Relaxed point defects in Sr4Ga2O6Te (I4/mmm)

Each is one defect in a periodic cell, named by the atoms that it adds and removes. Nearby atoms may have rearranged, and its site needn't be the most stable one. Unless it was free, the lattice is the bulk crystal's, which may come from another functional.

One O vacancy (Ga18O53Sr36Te9, charge +2), loosely relaxed in r2SCAN+rVV10:
116
Lattice="11.6809 0 0 0 11.6809 0 5.8405 5.8405 13.6967" pbc="T T T"
Te 11.684 0.006 0.01
Te 0.002 3.886 0.005
Te 3.911 3.911 0
Te 7.765 3.911 0
Te 3.902 7.787 0.043
Te 7.783 7.787 0.044
Te 11.681 7.787 0.011
Te 3.916 11.665 0.001
Te 7.766 11.667 -0.001
Sr 2.012 1.946 1.763
Sr 9.669 1.946 1.766
Sr 5.843 1.946 1.893
Sr 1.943 5.842 1.885
Sr 5.844 5.816 1.916
Sr 9.739 5.843 1.886
Sr 1.945 9.733 1.886
Sr 9.739 9.735 1.888
Sr 5.843 9.76 1.918
O 3.874 1.948 3.496
O 7.808 1.947 3.497
O 1.772 3.711 3.489
O 9.911 3.712 3.491
O 3.841 5.771 3.546
O 7.844 5.772 3.547
O 11.682 5.926 3.544
O 1.977 7.787 3.549
O 5.843 7.787 3.537
O 9.709 7.79 3.549
O 11.685 9.652 3.545
O 3.841 9.803 3.548
O 7.842 9.804 3.549
O 1.772 11.866 3.489
O 9.911 11.864 3.492
O 5.842 3.871 3.584
O 5.84 11.705 3.586
Ga 3.898 3.86 3.894
Ga 7.785 3.86 3.897
Ga 3.885 7.785 3.871
Ga 7.8 7.787 3.871
Ga 11.684 7.789 3.935
Ga 3.896 11.716 3.895
Ga 7.782 11.716 3.898
Ga 11.683 4.114 3.951
Ga 11.683 11.465 3.951
Sr 5.842 5.837 5.495
Sr 9.677 5.881 5.545
Sr 13.689 5.879 5.545
Sr 5.841 9.737 5.495
Sr 9.677 9.697 5.544
Sr 13.689 9.694 5.545
Sr 5.842 13.629 5.513
Sr 9.704 13.629 5.553
Sr 13.661 13.629 5.554
O 3.905 7.787 5.747
O 7.78 7.788 5.747
O 11.683 3.813 5.769
O 3.827 3.865 5.757
O 7.856 3.866 5.759
O 11.684 7.788 5.797
O 3.826 11.712 5.757
O 7.856 11.712 5.76
O 11.684 11.768 5.768
O 5.84 5.827 7.909
O 9.724 5.84 7.926
O 13.64 5.841 7.927
O 5.84 9.745 7.909
O 9.724 9.733 7.926
O 13.64 9.733 7.927
O 5.841 13.627 7.92
O 9.734 13.628 7.944
O 13.63 13.629 7.944
Sr 3.891 3.888 8.227
Sr 7.792 3.888 8.228
Sr 11.682 3.887 8.233
Sr 3.908 7.788 8.225
Sr 7.774 7.788 8.224
Sr 11.682 7.788 8.236
Sr 3.891 11.688 8.227
Sr 7.792 11.688 8.228
Sr 11.683 11.69 8.233
Ga 5.841 5.832 9.786
Ga 9.734 5.839 9.799
Ga 13.631 5.84 9.8
Ga 5.841 9.741 9.787
Ga 9.734 9.736 9.799
Ga 13.631 9.736 9.8
Ga 5.842 13.628 9.797
Ga 9.734 13.629 9.813
Ga 13.632 13.63 9.814
O 7.784 5.839 10.143
O 11.682 5.838 10.143
O 15.579 5.838 10.144
O 5.841 7.786 10.122
O 9.732 7.787 10.148
O 13.632 7.787 10.148
O 7.784 9.735 10.143
O 11.682 9.737 10.144
O 15.579 9.735 10.145
O 5.841 11.682 10.144
O 5.841 15.572 10.144
O 9.735 11.68 10.158
O 13.63 11.681 10.158
O 7.787 13.628 10.155
O 11.683 13.628 10.16
O 15.578 13.628 10.156
O 9.735 15.576 10.158
O 13.63 15.576 10.159
Sr 7.782 7.786 11.745
Sr 15.581 7.786 11.747
Sr 11.683 7.787 11.762
Sr 7.784 11.683 11.769
Sr 11.683 11.686 11.775
Sr 15.579 11.684 11.771
Sr 7.784 15.573 11.769
Sr 11.683 15.571 11.775
Sr 15.58 15.573 11.77

One O vacancy (Ga18O53Sr36Te9, charge +1, atomic moments summing to 0.5 μB), loosely relaxed in r2SCAN+rVV10:
116
Lattice="11.6809 0 0 0 11.6809 0 5.8405 5.8405 13.6967" pbc="T T T"
Te 7.795 -0.001 0
Te 0 3.891 0.002
Te 3.904 3.899 -0.001
Te 7.779 3.897 -0.001
Te 3.908 7.782 0.018
Te 7.779 7.787 0.019
Te 11.683 7.793 0.009
Te 11.668 11.676 0.003
Sr 1.999 1.948 1.846
Sr 9.685 1.949 1.846
Sr 5.842 1.947 1.913
Sr 1.947 5.841 1.908
Sr 5.843 5.835 1.924
Sr 9.738 5.842 1.908
Sr 1.949 9.736 1.908
Sr 5.843 9.743 1.925
Sr 9.737 9.735 1.909
O 3.906 1.947 3.529
O 7.778 1.949 3.53
O 1.893 3.795 3.524
O 9.791 3.795 3.525
O 1.95 7.789 3.545
O 9.736 7.789 3.545
O 1.892 11.783 3.525
O 9.791 11.782 3.524
O 5.842 3.904 3.568
O 3.861 5.819 3.552
O 7.824 5.818 3.552
O 11.683 5.871 3.559
O 5.843 7.789 3.556
O 11.684 9.707 3.558
O 3.861 9.759 3.553
O 7.824 9.758 3.554
O 5.842 11.675 3.569
Ga 3.898 3.882 3.9
Ga 7.785 3.882 3.901
Ga 11.682 3.998 3.896
Ga 3.886 7.788 3.894
Ga 7.8 7.788 3.895
Ga 11.684 7.789 3.914
Ga 11.682 11.579 3.895
Ga 3.898 11.695 3.902
Ga 7.785 11.695 3.902
Sr 5.843 5.841 5.495
Sr 9.711 5.86 5.515
Sr 13.656 5.859 5.515
Sr 5.843 9.735 5.496
Sr 9.711 9.716 5.515
Sr 13.656 9.716 5.515
Sr 5.842 13.629 5.5
Sr 9.703 13.629 5.533
Sr 13.661 13.629 5.533
O 11.684 3.825 5.75
O 11.683 11.754 5.749
O 3.865 3.886 5.77
O 7.821 3.887 5.77
O 3.884 7.789 5.768
O 7.803 7.789 5.769
O 11.684 7.79 5.783
O 3.865 11.692 5.771
O 7.821 11.693 5.772
O 5.84 5.835 7.915
O 9.735 5.835 7.92
O 13.628 5.834 7.92
O 5.841 9.737 7.916
O 9.735 9.738 7.92
O 13.627 9.739 7.92
O 5.841 13.627 7.92
O 9.731 13.627 7.931
O 13.634 13.627 7.932
Sr 3.894 3.893 8.216
Sr 7.787 3.894 8.217
Sr 11.682 3.887 8.212
Sr 3.899 7.788 8.216
Sr 7.783 7.787 8.217
Sr 11.682 7.788 8.219
Sr 3.895 11.682 8.217
Sr 7.788 11.682 8.217
Sr 11.682 11.689 8.212
Ga 5.84 5.837 9.79
Ga 9.736 5.838 9.793
Ga 13.627 5.838 9.793
Ga 5.841 9.736 9.791
Ga 9.736 9.736 9.793
Ga 13.627 9.736 9.794
Ga 5.841 13.627 9.794
Ga 9.732 13.628 9.801
Ga 13.632 13.628 9.802
O 7.787 5.84 10.141
O 11.681 5.837 10.143
O 15.575 5.84 10.141
O 5.84 7.786 10.136
O 9.735 7.787 10.14
O 13.627 7.787 10.14
O 7.788 9.733 10.142
O 11.681 9.736 10.144
O 15.575 9.733 10.142
O 5.841 11.68 10.144
O 11.682 13.627 10.145
O 5.841 15.575 10.144
O 9.733 15.573 10.149
O 9.734 11.682 10.15
O 13.629 11.682 10.151
O 7.786 13.627 10.152
O 15.578 13.627 10.153
O 13.629 15.573 10.151
Sr 7.788 7.786 11.756
Sr 11.681 7.787 11.765
Sr 15.575 7.786 11.757
Sr 7.786 11.68 11.769
Sr 11.681 11.684 11.77
Sr 15.578 11.681 11.769
Sr 7.787 15.575 11.769
Sr 11.681 15.572 11.77
Sr 15.577 15.575 11.769
Te 9.737 17.519 13.695

One Te vacancy (Ga18O54Sr36Te8, charge +2), relaxed in r2SCAN+rVV10:
116
Lattice="11.6809 0 0 0 11.6809 0 5.8405 5.8405 13.6967" pbc="T T T"
Sr 5.842 1.954 1.928
Sr 1.955 5.84 1.928
Sr 5.841 5.84 1.917
Sr 9.728 5.841 1.928
Sr 5.842 9.729 1.928
Sr 1.994 1.997 1.986
Sr 9.687 1.995 1.986
Sr 1.993 9.686 1.986
Sr 9.687 9.686 1.987
O 11.682 1.944 3.5
O 5.841 3.892 3.539
O 3.895 5.841 3.54
O 7.789 5.841 3.54
O 11.681 5.841 3.517
O 5.842 7.791 3.539
O 11.682 9.74 3.501
O 1.94 11.682 3.496
O 5.841 11.682 3.521
O 9.743 11.682 3.499
O 3.903 1.95 3.554
O 7.779 1.949 3.554
O 1.951 3.905 3.555
O 9.731 3.904 3.554
O 1.951 7.778 3.555
O 9.731 7.778 3.554
O 3.903 9.732 3.553
O 7.779 9.733 3.554
Ga 3.905 3.905 3.908
Ga 7.778 3.905 3.908
Ga 11.681 3.899 3.903
Ga 3.906 7.778 3.908
Ga 7.777 7.777 3.908
Ga 11.682 7.784 3.902
Ga 3.898 11.681 3.903
Ga 7.784 11.681 3.903
Ga 11.683 11.682 3.91
Sr 5.842 5.84 5.496
Sr 9.732 5.84 5.491
Sr 13.631 5.84 5.491
Sr 5.841 9.731 5.492
Sr 9.73 9.729 5.502
Sr 13.634 9.728 5.502
Sr 5.841 13.631 5.491
Sr 9.73 13.633 5.502
Sr 13.634 13.633 5.502
O 3.898 3.897 5.774
O 7.785 3.894 5.774
O 11.681 3.885 5.766
O 3.898 7.787 5.773
O 7.786 7.788 5.773
O 11.681 7.796 5.766
O 3.879 11.68 5.767
O 7.801 11.681 5.767
O 11.684 11.682 5.764
O 5.84 5.837 7.924
O 9.717 5.838 7.922
O 13.637 5.839 7.921
O 5.837 9.722 7.922
O 9.736 9.734 7.917
O 13.623 9.73 7.916
O 5.837 13.633 7.922
O 9.735 13.621 7.916
O 13.623 13.625 7.915
Sr 3.886 3.886 8.186
Sr 7.791 3.886 8.187
Sr 11.679 3.889 8.196
Sr 3.886 7.791 8.186
Sr 7.791 7.791 8.186
Sr 11.679 7.788 8.196
Sr 3.889 11.678 8.197
Sr 7.789 11.678 8.197
Sr 11.679 11.678 8.192
Ga 5.838 5.837 9.778
Ga 9.736 5.837 9.786
Ga 13.622 5.838 9.785
Ga 5.838 9.736 9.787
Ga 9.744 9.742 9.783
Ga 13.615 9.741 9.782
Ga 5.838 13.62 9.786
Ga 9.742 13.614 9.783
Ga 13.615 13.615 9.781
O 9.741 7.788 10.133
O 13.617 7.785 10.135
O 7.788 9.741 10.133
O 11.68 9.729 10.149
O 15.569 9.739 10.134
O 9.732 11.678 10.149
O 13.627 11.678 10.145
O 7.787 13.614 10.134
O 11.679 13.626 10.147
O 15.568 13.615 10.134
O 9.74 15.568 10.134
O 13.616 15.571 10.133
O 7.779 5.837 10.19
O 11.677 5.837 10.167
O 15.58 5.838 10.188
O 5.838 7.779 10.187
O 5.837 11.678 10.17
O 5.839 15.576 10.187
Sr 7.832 7.834 11.7
Sr 15.526 7.831 11.701
Sr 7.831 15.524 11.7
Sr 15.526 15.525 11.699
Sr 11.679 7.791 11.759
Sr 7.792 11.678 11.759
Sr 11.68 11.679 11.769
Sr 15.565 11.678 11.758
Sr 11.679 15.565 11.757
Te 13.806 5.848 13.693
Te 5.842 9.554 13.69
Te 9.732 9.734 13.691
Te 13.627 9.736 13.689
Te 9.728 13.628 13.692
Te 13.621 13.618 13.691
Te 5.85 13.802 13.692
Te 9.554 17.517 13.69

One Sr vacancy (Ga18O54Sr35Te9, charge -2), loosely relaxed in r2SCAN+rVV10:
116
Lattice="11.6809 0 0 0 11.6809 0 5.8405 5.8405 13.6967" pbc="T T T"
Te 0.008 3.898 0.014
Te 3.908 3.909 0.01
Te 7.772 3.911 0.008
Te 0.007 7.783 0.014
Te 3.908 7.772 0.009
Te 7.772 7.773 0.013
Te 0.005 11.674 0.004
Te 3.895 11.676 0.014
Te 7.783 11.673 0.014
Sr 5.844 1.946 1.932
Sr 1.96 1.958 1.922
Sr 9.725 1.957 1.922
Sr 1.95 5.839 1.931
Sr 5.843 5.84 1.919
Sr 9.735 5.839 1.931
Sr 1.961 9.722 1.921
Sr 5.844 9.733 1.932
Sr 9.726 9.723 1.922
O 11.684 1.96 3.492
O 5.843 3.891 3.534
O 3.894 5.841 3.534
O 7.792 5.841 3.534
O 5.843 7.79 3.533
O 11.684 9.72 3.491
O 1.963 11.681 3.491
O 9.724 11.681 3.492
O 3.901 1.949 3.557
O 7.786 1.948 3.558
O 1.951 3.898 3.557
O 9.735 3.898 3.557
O 11.684 5.841 3.561
O 1.951 7.783 3.556
O 9.735 7.783 3.556
O 3.901 9.733 3.556
O 7.786 9.732 3.557
O 5.844 11.681 3.562
Ga 11.684 11.68 3.83
Ga 3.895 3.893 3.909
Ga 7.792 3.892 3.91
Ga 11.683 3.888 3.903
Ga 3.895 7.79 3.909
Ga 7.792 7.789 3.909
Ga 11.683 7.794 3.903
Ga 3.89 11.681 3.903
Ga 7.797 11.681 3.904
Sr 5.843 5.84 5.501
Sr 9.726 5.84 5.502
Sr 13.641 5.84 5.502
Sr 5.842 9.723 5.502
Sr 9.801 9.797 5.548
Sr 13.567 9.796 5.546
Sr 5.843 13.636 5.502
Sr 9.8 13.563 5.548
Sr 13.567 13.564 5.546
O 11.684 11.681 5.67
O 3.929 3.926 5.772
O 7.757 3.926 5.772
O 11.683 3.866 5.773
O 3.928 7.756 5.772
O 7.757 7.755 5.772
O 11.684 7.814 5.772
O 3.868 11.681 5.772
O 7.819 11.68 5.773
O 5.84 5.836 7.923
O 9.742 5.837 7.921
O 13.62 5.837 7.92
O 9.579 9.574 7.909
O 13.785 9.573 7.907
O 5.842 9.74 7.921
O 5.841 13.614 7.92
O 9.578 13.783 7.908
O 13.786 13.782 7.907
Sr 3.886 3.883 8.215
Sr 7.796 3.883 8.215
Sr 11.681 3.86 8.212
Sr 3.886 7.793 8.215
Sr 7.796 7.792 8.216
Sr 11.681 7.817 8.212
Sr 3.863 11.679 8.212
Sr 7.819 11.68 8.213
Ga 9.78 9.777 9.733
Ga 13.584 9.777 9.731
Ga 9.78 13.58 9.732
Ga 13.584 13.581 9.731
Ga 5.841 5.837 9.791
Ga 9.737 5.837 9.795
Ga 13.625 5.837 9.794
Ga 5.841 9.734 9.795
Ga 5.841 13.622 9.794
O 11.681 5.837 10.145
O 5.841 11.678 10.146
O 7.783 5.837 10.157
O 15.579 5.836 10.156
O 5.84 7.78 10.156
O 9.734 7.776 10.172
O 13.629 7.775 10.171
O 7.779 9.729 10.171
O 11.682 9.67 10.173
O 15.583 9.73 10.171
O 9.674 11.678 10.173
O 13.688 11.679 10.172
O 7.78 13.625 10.172
O 15.584 13.625 10.17
O 11.682 13.685 10.173
O 5.841 15.575 10.157
O 9.733 15.581 10.172
O 13.629 15.58 10.171
Sr 11.682 11.678 11.637
Sr 7.798 7.794 11.756
Sr 11.682 7.777 11.767
Sr 15.564 7.794 11.757
Sr 7.781 11.678 11.767
Sr 15.581 11.678 11.766
Sr 7.799 15.561 11.757
Sr 11.682 15.579 11.766
Sr 15.564 15.561 11.756

One Ga vacancy (Ga17O54Sr36Te9, charge -3), loosely relaxed in r2SCAN+rVV10:
116
Lattice="11.6809 0 0 0 11.6809 0 5.8405 5.8405 13.6967" pbc="T T T"
Sr 5.84 1.989 1.933
Sr 1.988 5.843 1.933
Sr 5.84 5.842 1.938
Sr 9.693 5.84 1.931
Sr 5.839 9.694 1.931
Sr 1.903 1.902 2.029
Sr 9.779 1.901 2.027
Sr 1.902 9.78 2.027
Sr 9.779 9.781 2.028
O 11.681 2.157 3.518
O 5.841 3.928 3.519
O 3.927 5.841 3.52
O 7.754 5.841 3.518
O 11.681 5.842 3.453
O 5.84 7.755 3.518
O 11.681 9.526 3.517
O 2.155 11.681 3.518
O 5.841 11.682 3.455
O 9.526 11.682 3.518
O 3.952 2.003 3.578
O 7.73 2.003 3.578
O 2.003 3.953 3.578
O 9.678 3.952 3.576
O 2.003 7.731 3.578
O 9.678 7.73 3.577
O 3.951 9.679 3.577
O 7.729 9.678 3.578
Ga 3.905 3.906 3.934
Ga 7.776 3.906 3.932
Ga 11.68 3.958 3.904
Ga 11.68 7.725 3.905
Ga 3.905 7.777 3.932
Ga 7.775 7.776 3.933
Ga 3.957 11.681 3.904
Ga 7.724 11.68 3.905
Sr 9.916 9.916 5.372
Sr 13.446 9.915 5.373
Sr 9.916 13.446 5.372
Sr 13.447 13.445 5.37
Sr 5.84 5.841 5.492
Sr 9.701 5.841 5.497
Sr 13.662 5.842 5.497
Sr 5.841 9.699 5.497
Sr 5.841 13.663 5.497
O 3.972 3.974 5.806
O 7.71 3.975 5.806
O 11.681 4.006 5.786
O 3.972 7.712 5.806
O 7.708 7.709 5.806
O 11.681 7.678 5.787
O 4.005 11.681 5.787
O 7.676 11.682 5.787
O 11.681 11.682 5.942
O 5.841 5.841 7.949
O 9.719 5.841 7.936
O 13.641 5.839 7.937
O 5.84 9.719 7.937
O 9.72 9.72 7.907
O 13.639 9.721 7.909
O 5.84 13.641 7.938
O 9.72 13.639 7.908
O 13.64 13.64 7.907
Sr 3.89 3.89 8.187
Sr 7.792 3.889 8.186
Sr 11.679 3.893 8.174
Sr 3.888 7.792 8.186
Sr 7.791 7.792 8.186
Sr 11.681 7.788 8.174
Sr 3.892 11.681 8.174
Sr 7.788 11.681 8.174
Sr 11.681 11.682 8.252
Ga 5.84 5.84 9.81
Ga 9.729 5.841 9.802
Ga 13.631 5.841 9.802
Ga 5.841 9.729 9.802
Ga 9.73 9.731 9.776
Ga 13.631 9.731 9.778
Ga 5.841 13.631 9.803
Ga 9.731 13.631 9.777
Ga 13.631 13.631 9.776
O 11.68 5.84 10.136
O 9.734 7.788 10.147
O 13.626 7.788 10.148
O 7.788 9.734 10.148
O 11.68 9.729 10.149
O 15.573 9.734 10.147
O 5.84 11.68 10.137
O 9.729 11.681 10.149
O 13.633 11.681 10.149
O 7.788 13.626 10.148
O 11.681 13.633 10.149
O 15.574 13.626 10.147
O 9.734 15.574 10.146
O 13.626 15.574 10.147
O 7.788 5.84 10.159
O 15.572 5.84 10.159
O 5.84 7.788 10.16
O 5.841 15.572 10.16
Sr 7.79 7.789 11.777
Sr 11.679 7.785 11.761
Sr 15.571 7.79 11.777
Sr 7.786 11.68 11.762
Sr 11.68 11.682 11.765
Sr 15.576 11.68 11.761
Sr 7.791 15.572 11.778
Sr 11.679 15.576 11.761
Sr 15.571 15.572 11.777
Te 5.842 5.847 13.619
Te 9.736 5.843 13.66
Te 13.628 5.842 13.66
Te 5.84 9.737 13.66
Te 9.726 9.737 13.676
Te 13.637 9.734 13.678
Te 5.839 13.626 13.66
Te 9.72 13.63 13.674
Te 13.639 13.629 13.667

One interstitial O atom (Ga18O55Sr36Te9, charge -2), loosely relaxed in r2SCAN+rVV10:
118
Lattice="11.6809 0 0 0 11.6809 0 5.8405 5.8405 13.6967" pbc="T T T"
Te 3.902 3.91 0.021
Te 7.792 3.927 0.009
Te 11.688 3.912 0.019
Te 3.921 7.787 0.01
Te 11.669 7.789 0.012
Te 3.899 11.67 0.02
Te 7.793 11.652 0.011
Te 11.688 11.669 0.021
Sr 1.953 1.95 1.942
Sr 5.839 1.95 1.936
Sr 9.749 1.95 1.935
Sr 1.952 5.833 1.935
Sr 1.953 9.75 1.935
Sr 5.975 5.967 1.963
Sr 9.615 5.967 1.964
O 7.794 7.793 1.968
Sr 5.974 9.617 1.963
Sr 9.615 9.615 1.963
O 3.889 1.951 3.546
O 7.795 1.951 3.501
O 11.699 1.951 3.547
O 1.953 3.886 3.546
O 1.953 7.792 3.498
O 1.953 11.697 3.547
O 5.832 3.887 3.555
O 9.757 3.888 3.553
O 3.89 5.829 3.552
O 11.697 5.829 3.552
O 3.891 9.755 3.553
O 11.697 9.754 3.551
O 5.832 11.696 3.555
O 9.756 11.695 3.553
O 7.794 5.738 3.731
O 5.74 7.791 3.729
O 9.846 7.792 3.729
O 7.794 9.844 3.731
Ga 7.794 7.792 3.822
Ga 3.901 3.899 3.906
Ga 7.795 3.856 3.937
Ga 11.686 3.899 3.905
Ga 3.859 7.792 3.936
Ga 11.728 7.791 3.935
Ga 3.901 11.684 3.906
Ga 7.794 11.726 3.937
Ga 11.685 11.683 3.905
Sr 5.853 5.85 5.47
Sr 13.634 5.842 5.501
Sr 9.735 5.851 5.47
Sr 5.853 9.732 5.47
Sr 9.735 9.731 5.47
Sr 13.634 9.74 5.501
Sr 5.845 13.631 5.503
Sr 9.743 13.63 5.502
Sr 13.634 13.631 5.525
O 7.792 7.79 5.731
O 7.796 3.772 5.807
O 3.875 3.873 5.79
O 11.712 3.875 5.789
O 3.774 7.793 5.805
O 11.814 7.792 5.804
O 3.876 11.711 5.79
O 11.711 11.708 5.789
O 7.795 11.812 5.806
O 5.88 5.875 7.902
O 9.707 5.876 7.903
O 13.634 5.891 7.913
O 5.88 9.703 7.902
O 9.707 9.703 7.903
O 13.633 9.687 7.914
O 5.897 13.63 7.915
O 9.692 13.628 7.915
O 13.632 13.629 8.051
Sr 3.87 3.866 8.228
Sr 7.793 3.891 8.196
Sr 11.716 3.866 8.228
Sr 3.894 7.79 8.194
Sr 7.794 7.79 8.156
Sr 11.69 7.79 8.194
Sr 3.869 11.713 8.228
Sr 7.793 11.687 8.196
Sr 11.716 11.713 8.228
Ga 5.866 5.862 9.771
Ga 9.72 5.862 9.772
Ga 13.634 5.869 9.78
Ga 5.867 9.716 9.771
Ga 9.721 9.718 9.771
Ga 13.634 9.709 9.781
Ga 5.874 13.63 9.782
Ga 9.714 13.63 9.782
Ga 13.632 13.628 10.023
O 11.662 5.876 10.113
O 15.606 5.876 10.114
O 11.662 9.703 10.114
O 15.606 9.703 10.113
O 13.633 11.596 10.095
O 5.88 11.658 10.114
O 9.708 11.658 10.116
O 11.6 13.629 10.096
O 15.667 13.629 10.094
O 5.88 15.602 10.115
O 9.707 15.602 10.115
O 13.634 15.662 10.094
O 7.793 5.858 10.163
O 5.862 7.789 10.162
O 9.724 7.79 10.163
O 13.634 7.789 10.193
O 7.793 9.72 10.163
O 7.794 13.63 10.196
Sr 11.631 11.625 11.717
Sr 15.639 11.623 11.715
Sr 11.63 15.637 11.716
Sr 15.638 15.636 11.715
Sr 7.793 7.789 11.777
Sr 11.675 7.789 11.771
Sr 15.594 7.79 11.771
Sr 7.792 11.668 11.771
Sr 7.793 15.593 11.772
Te 13.624 13.622 12.905

One interstitial Sr atom (Ga18O54Sr37Te9, charge +2), relaxed in r2SCAN+rVV10:
118
Lattice="11.6809 0 0 0 11.6809 0 5.8405 5.8405 13.6967" pbc="T T T"
Te 0.015 3.912 0
Te 7.786 7.791 0.04
Te 11.687 7.791 0.043
Sr 9.734 1.949 1.846
Sr 1.994 1.949 1.865
Sr 5.795 1.949 1.865
Sr 9.735 5.844 1.911
Sr 1.956 5.87 1.928
Sr 5.833 5.869 1.928
Sr 1.956 9.708 1.928
Sr 5.833 9.709 1.928
Sr 9.733 9.733 1.912
O 7.744 1.949 3.438
O 11.725 1.948 3.437
O 9.736 3.832 3.474
O 1.977 3.908 3.502
O 5.812 3.908 3.502
O 1.976 11.67 3.501
O 5.812 11.671 3.502
O 9.734 11.746 3.474
O 3.894 1.949 3.552
O 7.819 5.843 3.569
O 11.65 5.842 3.57
O 3.895 5.856 3.576
O 1.94 7.79 3.585
O 5.848 7.79 3.585
O 3.895 9.723 3.574
O 7.819 9.736 3.571
O 11.649 9.736 3.569
Ga 7.718 3.849 3.806
Ga 11.754 3.848 3.806
Ga 7.718 11.729 3.807
Ga 11.752 11.728 3.805
Ga 3.895 3.895 3.892
Ga 3.895 7.79 3.937
Ga 3.894 11.682 3.892
Ga 7.76 7.788 4.011
O 9.734 7.789 4.046
Ga 11.709 7.788 4.01
Sr 9.735 5.396 5.299
Sr 9.735 10.182 5.299
Sr 9.735 13.628 5.431
Sr 5.802 5.824 5.517
Sr 13.669 5.827 5.516
Sr 5.801 9.753 5.517
Sr 13.669 9.751 5.516
Sr 5.822 13.629 5.481
Sr 13.647 13.629 5.481
O 7.778 3.822 5.697
O 11.691 3.822 5.697
O 7.777 11.756 5.697
O 11.692 11.755 5.695
O 3.894 3.897 5.77
O 3.895 7.79 5.815
O 3.893 11.682 5.77
O 7.564 7.789 5.9
O 11.902 7.79 5.9
Sr 9.732 7.788 6.849
O 9.733 5.616 7.793
O 9.734 9.96 7.793
O 5.84 13.628 7.924
O 9.731 13.627 7.878
O 13.626 13.627 7.924
O 5.768 5.83 7.998
O 13.7 5.83 7.997
O 5.766 9.744 7.997
O 13.7 9.744 7.997
Sr 3.894 3.875 8.212
Sr 7.769 3.855 8.177
Sr 11.695 3.852 8.177
Sr 3.894 11.699 8.212
Sr 7.769 11.72 8.176
Sr 11.695 11.722 8.176
Sr 3.893 7.788 8.263
Sr 7.339 7.787 8.395
Sr 12.128 7.786 8.395
O 9.733 7.787 9.638
Ga 9.734 5.812 9.682
Ga 9.734 9.761 9.682
Ga 5.84 13.628 9.802
Ga 9.732 13.626 9.756
Ga 13.627 13.627 9.801
Ga 5.794 5.769 9.889
Ga 13.674 5.768 9.887
Ga 5.793 9.804 9.888
Ga 13.673 9.803 9.887
O 7.787 5.872 10.126
O 11.679 5.871 10.124
O 7.786 9.702 10.123
O 11.679 9.702 10.124
O 9.732 11.673 10.109
O 7.799 13.627 10.119
O 11.666 13.627 10.118
O 15.574 13.627 10.143
O 9.733 15.581 10.108
O 5.776 7.787 10.22
O 13.691 7.786 10.219
O 5.852 11.709 10.192
O 13.615 11.709 10.192
O 5.853 15.545 10.193
O 13.614 15.545 10.192
O 15.574 5.797 10.257
O 15.573 9.777 10.257
Sr 7.789 7.789 11.782
Sr 11.678 7.788 11.782
Sr 15.573 7.788 11.848
Sr 7.813 11.689 11.767
Sr 11.653 11.689 11.766
Sr 15.574 11.727 11.83
Sr 15.573 15.529 11.83
Sr 7.815 15.566 11.766
Sr 11.652 15.565 11.766
Te 9.73 5.835 13.648
Te 9.732 9.735 13.651
Te 13.614 9.752 13.695
Te 9.731 13.635 13.695
Te 5.855 17.502 13.694
Te 13.613 17.506 13.694
